Relaxed surfaces of SrRuIn4 (Pmma)

Miller indices refer to the conventional cell with roughly a = 8.7 Å, b = 4.3 Å, c = 7.7 Å. A slab's termination, or an adsorbate's site, needn't be the most stable one. Unless it was free, the lattice is the bulk crystal's, which may come from another functional.

A (001) slab (16 In, 4 Ru and 4 Sr atoms), relaxed in RPBE:
24
Lattice="4.4251 0 0 0 8.8786 0 0 0 29.5311" pbc="T T F"
Sr 0 2.22 7.879
In 2.213 5.096 8.289
In 2.213 8.222 8.289
Ru 0 6.659 9.268
In 2.213 2.22 10.44
In 0 4.471 10.802
In 0 8.847 10.802
In 2.213 6.659 11.216
Ru 0 2.22 12.247
In 2.213 0.6 13.249
In 2.213 3.839 13.249
Sr 0 6.659 13.945
Sr 0 2.22 15.587
In 2.213 5.04 16.283
In 2.213 8.278 16.283
Ru 0 6.659 17.284
In 2.213 2.22 18.315
In 0 0.032 18.729
In 0 4.407 18.729
In 2.213 6.659 19.091
Ru 0 2.22 20.263
In 2.213 0.657 21.242
In 2.213 3.782 21.242
Sr 0 6.659 21.652

A (001) slab with H added as an adsorbate (1 H, 32 In, 8 Ru and 8 Sr atoms), relaxed in RPBE with the first 24 atoms held:
49
Lattice="8.8501 0 0 0 8.8786 0 0 0 29.5311" pbc="T T F"
Sr 0 2.22 6.629
Sr 4.425 2.22 6.629
In 2.213 5.096 7.039
In 6.638 5.096 7.039
In 2.213 8.222 7.039
In 6.638 8.222 7.039
Ru 0 6.659 8.018
Ru 4.425 6.659 8.018
In 2.213 2.22 9.19
In 6.638 2.22 9.19
In 0 4.471 9.552
In 4.425 4.471 9.552
In 0 8.847 9.552
In 4.425 8.847 9.552
In 2.213 6.659 9.966
In 6.638 6.659 9.966
Ru 0 2.22 10.997
Ru 4.425 2.22 10.997
In 2.213 0.6 11.999
In 6.638 0.6 11.999
In 2.213 3.839 11.999
In 6.638 3.839 11.999
Sr 0 6.659 12.695
Sr 4.425 6.659 12.695
Sr 0 2.22 14.314
Sr 4.425 2.22 14.319
In 2.209 5.039 15.017
In 6.641 5.039 15.017
In 2.209 8.279 15.017
In 6.641 8.279 15.017
Ru 4.425 6.659 16.042
Ru 0 6.659 16.052
In 2.2 2.22 17.055
In 6.65 2.22 17.055
In 4.425 0.049 17.441
In 4.425 4.391 17.441
In 0 0.051 17.473
In 0 4.388 17.473
In 2.208 6.659 17.817
In 6.642 6.659 17.817
Ru 4.425 2.22 19.011
Ru 0 2.22 19.107
In 2.251 0.625 19.958
In 6.599 0.625 19.958
In 2.251 3.815 19.958
In 6.599 3.815 19.958
Sr 0 6.659 20.384
Sr 4.425 6.659 20.381
H 0 2.22 20.745

A (001) slab with H added as an adsorbate (1 H, 32 In, 8 Ru and 8 Sr atoms), relaxed in RPBE with the first 24 atoms held:
49
Lattice="8.8501 0 0 0 8.8786 0 0 0 29.5311" pbc="T T F"
Sr 0 2.22 6.629
Sr 4.425 2.22 6.629
In 2.213 5.096 7.039
In 6.638 5.096 7.039
In 2.213 8.222 7.039
In 6.638 8.222 7.039
Ru 0 6.659 8.018
Ru 4.425 6.659 8.018
In 2.213 2.22 9.19
In 6.638 2.22 9.19
In 0 4.471 9.552
In 4.425 4.471 9.552
In 0 8.847 9.552
In 4.425 8.847 9.552
In 2.213 6.659 9.966
In 6.638 6.659 9.966
Ru 0 2.22 10.997
Ru 4.425 2.22 10.997
In 2.213 0.6 11.999
In 6.638 0.6 11.999
In 2.213 3.839 11.999
In 6.638 3.839 11.999
Sr 0 6.659 12.695
Sr 4.425 6.659 12.695
Sr 4.428 2.217 14.336
Sr 8.847 2.217 14.336
In 2.213 5.039 15.035
In 6.638 5.036 15.03
In 2.213 8.264 15.018
In 6.638 8.285 15.021
Ru 4.444 6.67 16.019
Ru 8.831 6.671 16.019
In 2.213 2.293 17.036
In 6.638 2.211 17.066
In 0.038 0.039 17.478
In 4.387 0.038 17.478
In 4.468 4.426 17.487
In 8.807 4.427 17.486
In 2.213 6.65 17.795
In 6.638 6.703 17.867
Ru 0.027 2.218 19.007
Ru 4.399 2.217 19.007
In 6.639 0.702 19.983
In 2.212 0.808 20.029
In 6.639 3.824 19.997
In 2.213 3.879 19.969
Sr 0.084 6.758 20.431
Sr 4.343 6.757 20.43
H 2.216 8.016 21.173

A (001) slab with CH3 added as an adsorbate (1 C, 3 H, 32 In, 8 Ru and 8 Sr atoms), relaxed in RPBE with the first 24 atoms held:
52
Lattice="8.8501 0 0 0 8.8786 0 0 0 29.5311" pbc="T T F"
Sr 0 2.22 6.629
Sr 4.425 2.22 6.629
In 2.213 5.096 7.039
In 6.638 5.096 7.039
In 2.213 8.222 7.039
In 6.638 8.222 7.039
Ru 0 6.659 8.018
Ru 4.425 6.659 8.018
In 2.213 2.22 9.19
In 6.638 2.22 9.19
In 0 4.471 9.552
In 4.425 4.471 9.552
In 0 8.847 9.552
In 4.425 8.847 9.552
In 2.213 6.659 9.966
In 6.638 6.659 9.966
Ru 0 2.22 10.997
Ru 4.425 2.22 10.997
In 2.213 0.6 11.999
In 6.638 0.6 11.999
In 2.213 3.839 11.999
In 6.638 3.839 11.999
Sr 0 6.659 12.695
Sr 4.425 6.659 12.695
Sr 0.01 2.22 14.317
Sr 4.415 2.22 14.316
In 2.212 5.052 15.039
In 2.212 8.265 15.039
In 6.637 5.054 15.053
In 6.637 8.263 15.053
Ru 0.01 6.659 16.043
Ru 4.415 6.659 16.043
In 2.212 2.22 17.031
In 6.637 2.22 16.979
In 0.027 0.024 17.474
In 4.397 0.023 17.475
In 0.027 4.416 17.474
In 4.397 4.416 17.475
In 6.637 6.659 17.869
In 2.211 6.659 17.967
Ru 0.05 2.22 18.993
Ru 4.374 2.22 18.993
In 6.637 0.704 19.814
In 6.637 3.735 19.814
In 2.212 0.633 20.008
In 2.212 3.807 20.008
Sr 4.657 6.659 20.637
Sr 8.619 6.659 20.64
C 6.568 6.659 22.556
H 6.006 5.771 22.92
H 6.006 7.547 22.92
H 7.463 6.659 23.214

A (001) slab with CH3 added as an adsorbate (1 C, 3 H, 32 In, 8 Ru and 8 Sr atoms), relaxed in RPBE with the first 24 atoms held:
52
Lattice="8.8501 0 0 0 8.8786 0 0 0 29.5311" pbc="T T F"
Sr 0 2.22 6.629
Sr 4.425 2.22 6.629
In 2.213 5.096 7.039
In 6.638 5.096 7.039
In 2.213 8.222 7.039
In 6.638 8.222 7.039
Ru 0 6.659 8.018
Ru 4.425 6.659 8.018
In 2.213 2.22 9.19
In 6.638 2.22 9.19
In 0 4.471 9.552
In 4.425 4.471 9.552
In 0 8.847 9.552
In 4.425 8.847 9.552
In 2.213 6.659 9.966
In 6.638 6.659 9.966
Ru 0 2.22 10.997
Ru 4.425 2.22 10.997
In 2.213 0.6 11.999
In 6.638 0.6 11.999
In 2.213 3.839 11.999
In 6.638 3.839 11.999
Sr 0 6.659 12.695
Sr 4.425 6.659 12.695
Sr 4.433 2.218 14.338
Sr 8.843 2.218 14.337
In 6.639 5.048 15.021
In 2.212 5.053 15.027
In 2.212 8.276 15.044
In 6.639 8.275 15.032
Ru 0.002 6.648 16.022
Ru 4.424 6.645 16.019
In 2.211 2.162 17.028
In 6.64 2.206 17.077
In 4.444 0.006 17.484
In 8.831 0.008 17.49
In 0.011 4.404 17.475
In 4.413 4.402 17.475
In 6.635 6.633 17.846
In 2.213 6.639 17.853
Ru 0.047 2.223 18.993
Ru 4.38 2.218 18.988
In 2.214 0.616 19.987
In 6.635 0.623 20.001
In 6.636 3.723 19.995
In 2.215 3.752 19.989
Sr 0.022 6.597 20.419
Sr 4.393 6.593 20.427
C 2.239 5.103 22.043
H 2.212 6.209 22.165
H 1.383 4.703 22.613
H 3.138 4.748 22.574

A (001) slab with CH3 added as an adsorbate (1 C, 3 H, 32 In, 8 Ru and 8 Sr atoms), relaxed in RPBE with the first 24 atoms held:
52
Lattice="8.8501 0 0 0 8.8786 0 0 0 29.5311" pbc="T T F"
Sr 0 2.22 6.629
Sr 4.425 2.22 6.629
In 2.213 5.096 7.039
In 6.638 5.096 7.039
In 2.213 8.222 7.039
In 6.638 8.222 7.039
Ru 0 6.659 8.018
Ru 4.425 6.659 8.018
In 2.213 2.22 9.19
In 6.638 2.22 9.19
In 0 4.471 9.552
In 4.425 4.471 9.552
In 0 8.847 9.552
In 4.425 8.847 9.552
In 2.213 6.659 9.966
In 6.638 6.659 9.966
Ru 0 2.22 10.997
Ru 4.425 2.22 10.997
In 2.213 0.6 11.999
In 6.638 0.6 11.999
In 2.213 3.839 11.999
In 6.638 3.839 11.999
Sr 0 6.659 12.695
Sr 4.425 6.659 12.695
Sr 4.432 2.222 14.339
Sr 8.843 2.222 14.339
In 2.213 5.051 15.031
In 6.638 5.051 15.021
In 2.213 8.278 15.041
In 6.638 8.275 15.029
Ru 0.008 6.645 16.022
Ru 4.417 6.645 16.022
In 2.213 2.17 17.033
In 6.638 2.205 17.075
In 4.437 0.01 17.481
In 8.839 0.01 17.481
In 0.011 4.405 17.481
In 4.414 4.405 17.481
In 6.638 6.642 17.832
In 2.213 6.637 17.865
Ru 0.049 2.219 18.988
Ru 4.376 2.219 18.988
In 2.213 0.624 19.999
In 6.638 0.635 19.996
In 6.638 3.731 19.986
In 2.213 3.758 20.013
Sr 0 6.645 20.406
Sr 4.425 6.645 20.406
C 2.213 4.889 22.135
H 1.329 5.459 22.479
H 3.096 5.459 22.479
H 2.213 3.972 22.744
